Relaxed surfaces of InGaS2Se (Cc)

Miller indices refer to the conventional cell with roughly a = 6.7 Å, b = 11.7 Å, c = 6.7 Å, beta = 110.3°. A slab's termination, or an adsorbate's site, needn't be the most stable one. Unless it was free, the lattice is the bulk crystal's, which may come from another functional.

A (100) slab (16 Ga, 16 In, 32 S and 16 Se atoms), relaxed in r2SCAN with the first 28 atoms held:
80
Lattice="11.8455 0 0 0 13.7379 0 0 0 26.8171" pbc="T T F"
Se 1.025 1.398 12.281
Se 10.821 4.833 12.281
Se 1.025 8.267 12.281
Se 10.821 11.702 12.281
S 8.761 1.239 12.45
S 3.084 4.673 12.45
S 8.761 8.108 12.45
S 3.084 11.542 12.45
S 4.819 1.303 12.687
S 7.027 4.738 12.687
S 4.819 8.172 12.687
S 7.027 11.607 12.687
Ga 3.009 2.453 13.227
Ga 8.836 5.887 13.227
Ga 3.009 9.322 13.227
Ga 8.836 12.756 13.227
In 10.754 2.476 13.409
In 1.092 5.911 13.409
In 10.754 9.345 13.409
In 1.092 12.78 13.409
Se 6.947 2.653 15.401
Se 4.898 6.088 15.401
Se 6.947 9.522 15.401
Se 4.898 12.957 15.401
S 2.839 2.494 15.569
S 9.007 5.928 15.569
S 2.839 9.363 15.569
S 9.007 12.797 15.569
Se 7.038 0.128 9.162
Se 4.91 3.601 9.165
S 1.064 3.748 9.152
Se 7.038 6.997 9.162
Se 4.91 10.47 9.165
S 1.064 10.617 9.152
S 10.728 0.067 9.277
S 9.054 3.416 9.321
S 2.972 6.803 9.256
S 10.728 6.936 9.277
S 9.054 10.285 9.321
S 2.972 13.672 9.256
In 0.878 1.37 9.464
In 0.878 8.239 9.464
Ga 9.025 1.329 10.047
Ga 9.025 8.198 10.047
Ga 2.893 4.601 10.08
Ga 2.893 11.47 10.08
In 4.931 1.211 10.269
In 7.157 4.587 10.266
In 4.931 8.08 10.269
In 7.157 11.456 10.266
S 10.734 2.516 15.832
S 1.107 6.015 15.827
S 10.734 9.385 15.832
S 1.107 12.883 15.827
Ga 8.924 3.742 16.244
Ga 8.924 10.611 16.244
Ga 2.929 0.313 16.426
Ga 2.929 7.182 16.426
In 6.972 0.285 16.536
In 4.853 3.722 16.531
In 6.972 7.154 16.536
In 4.853 10.591 16.531
S 9.031 3.887 18.586
S 9.031 10.756 18.586
S 3.131 0.431 18.653
S 3.131 7.3 18.653
Ga 9.322 1.591 18.77
In 11.218 5.185 18.752
Ga 9.322 8.46 18.77
In 11.218 12.054 18.752
S 7.455 0.469 18.902
S 4.93 3.887 18.932
S 7.455 7.338 18.902
S 4.93 10.756 18.932
Ga 3.107 5.129 18.986
Ga 3.107 11.998 18.986
Se 11.407 0.781 19.259
Se 11.407 7.65 19.259
Se 1.289 3.754 19.467
Se 1.289 10.623 19.467

A (010) slab (6 Ga, 6 In, 12 S and 6 Se atoms), relaxed in r2SCAN:
30
Lattice="6.7244 0 0 -2.5636 6.3726 0 0 0 30.059" pbc="T T F"
Se 5.522 0.349 6.728
S 0.522 4.036 7.531
In 5.434 2.498 8.053
Ga 4.012 6.156 8.744
S 2.021 0.851 8.871
Ga 1.755 3.161 9.122
S 3.91 3.951 9.377
S 5.66 1.051 10.426
In 3.418 0.138 10.816
Se 0.654 3.938 11.187
Se 2.068 0.784 12.997
In 2.173 3.379 13.236
S 4.389 4.294 13.295
S 5.465 1.007 14.836
Ga 3.279 0.157 15.018
Ga 5.359 3.343 15.041
S 0.821 4.194 15.223
In 0.093 0.193 16.823
S 2.308 1.107 16.764
Se 4.149 3.97 17.062
Se 5.299 0.751 18.872
In -1.226 3.325 19.243
S 1.016 4.238 19.633
S 1.829 0.765 20.682
Ga 3.835 6.347 20.937
S 4.102 4.037 21.188
Ga 1.932 2.97 21.315
In 0.79 5.685 22.006
S 5.166 0.85 22.528
Se 0.878 3.535 23.331

A (100) slab (8 Ga, 8 In, 16 S and 8 Se atoms), relaxed in r2SCAN with the first 12 atoms held:
40
Lattice="6.8689 0 0 0 11.8455 0 0 0 27.7624" pbc="T T F"
In 5.647 4.831 11.416
In 2.213 7.014 11.416
Se 5.47 1.025 13.409
Se 2.036 10.821 13.409
S 2.196 3.084 13.577
S 5.63 8.761 13.577
S 5.566 4.819 13.814
S 2.131 7.027 13.814
Ga 4.416 3.009 14.354
Ga 0.982 8.836 14.354
In 0.958 1.092 14.536
In 4.392 10.754 14.536
Se 6.512 1.289 7.414
Se 3.077 10.556 7.414
In 4.761 0.057 8.754
In 1.326 11.789 8.754
Se 3.256 4.875 10.288
Se 6.69 6.97 10.288
S 2.957 0.99 10.448
S 6.392 10.855 10.448
S 6.782 2.834 10.657
S 3.348 9.012 10.657
Ga 2.066 2.944 11.142
Ga 5.5 8.901 11.142
S 4.203 2.401 16.573
S 0.768 9.444 16.573
Se 0.263 5.231 16.832
Se 3.698 6.614 16.832
S 0.901 1.583 17.071
S 4.335 10.263 17.071
In 2.356 3.759 17.466
In 5.79 8.087 17.466
Ga 6.106 3.052 17.577
Ga 2.671 8.794 17.577
Ga 0.134 5.272 19.331
Ga 3.568 6.573 19.331
S 5.836 3.412 19.752
S 2.401 8.434 19.752
S 2.364 4.693 19.887
S 5.799 7.152 19.887

A (110) slab (6 Ga, 6 In, 12 S and 6 Se atoms), relaxed in r2SCAN with the first 12 atoms held:
30
Lattice="6.8105 0 0 -1.2656 6.7513 0 0 0 30.3014" pbc="T T F"
S 6.021 3.396 12.092
S 1.472 0.26 12.69
Ga 0.325 4.774 13.412
Se 2.678 4.142 13.501
Se 5.093 1.101 14.455
In 2.538 1.719 14.467
In 3.804 5.45 15.484
S -0.607 4.641 15.564
Ga 6.192 2.38 16.217
S 1.414 1.591 16.583
S 2.701 5.327 17.612
S 4.963 2.191 18.21
S 3.642 5.086 7.292
Se 6.039 2.247 7.959
Ga 3.965 3.284 8.435
Se 0.434 5.993 8.916
In 4.651 6.561 9.016
In 0.355 3.612 10.015
S 2.69 2.638 10.123
Ga 2.782 0.346 10.827
S 3.613 6.528 11.167
Ga 5.153 0.058 18.773
Se -0.686 5.892 19.222
Se 1.202 3.069 20.333
S 4.29 0.048 20.914
In 1.864 0.662 20.982
In 5.839 4.275 21.283
Ga 2.376 4.725 21.777
S 4.036 3.581 22.705
S 0.534 5.683 22.86

A (021) slab (6 Ga, 6 In, 12 S and 6 Se atoms), relaxed in r2SCAN with the first 10 atoms held:
30
Lattice="6.7244 0 0 0.7986 8.6999 0 0 0 26.8381" pbc="T T F"
Se 5.284 7.82 11.508
Se 3.204 2.849 12.176
Ga 6.555 6.01 12.536
S 2.018 6.739 12.981
In 4.652 0.983 13.332
S 0.183 1.575 13.899
In 3.37 4.804 13.902
S 5.625 5.412 14.451
Ga 1.911 8.409 14.635
S 3.3 0.206 15.33
Se 1.132 3.053 7.197
Se 6.593 6.962 7.598
Ga 2.27 1.789 8.721
In 1.209 5.125 8.739
S 4.55 2.122 8.758
In 5.915 0.026 9.39
S 3.387 5.653 9.725
S 1.453 0.465 10.224
Ga 4.526 3.864 10.3
S 6.681 4.305 10.983
Se 1.896 3.855 15.885
Se 7.289 7.536 16.563
Ga 3.144 1.994 16.788
S 5.266 2.83 17.231
In 0.195 1.073 17.704
In 1.986 5.617 17.81
Ga 5.465 4.681 18.586
S 4.116 6.35 18.694
S 2.283 1.411 18.774
S 0.61 4.785 19.661
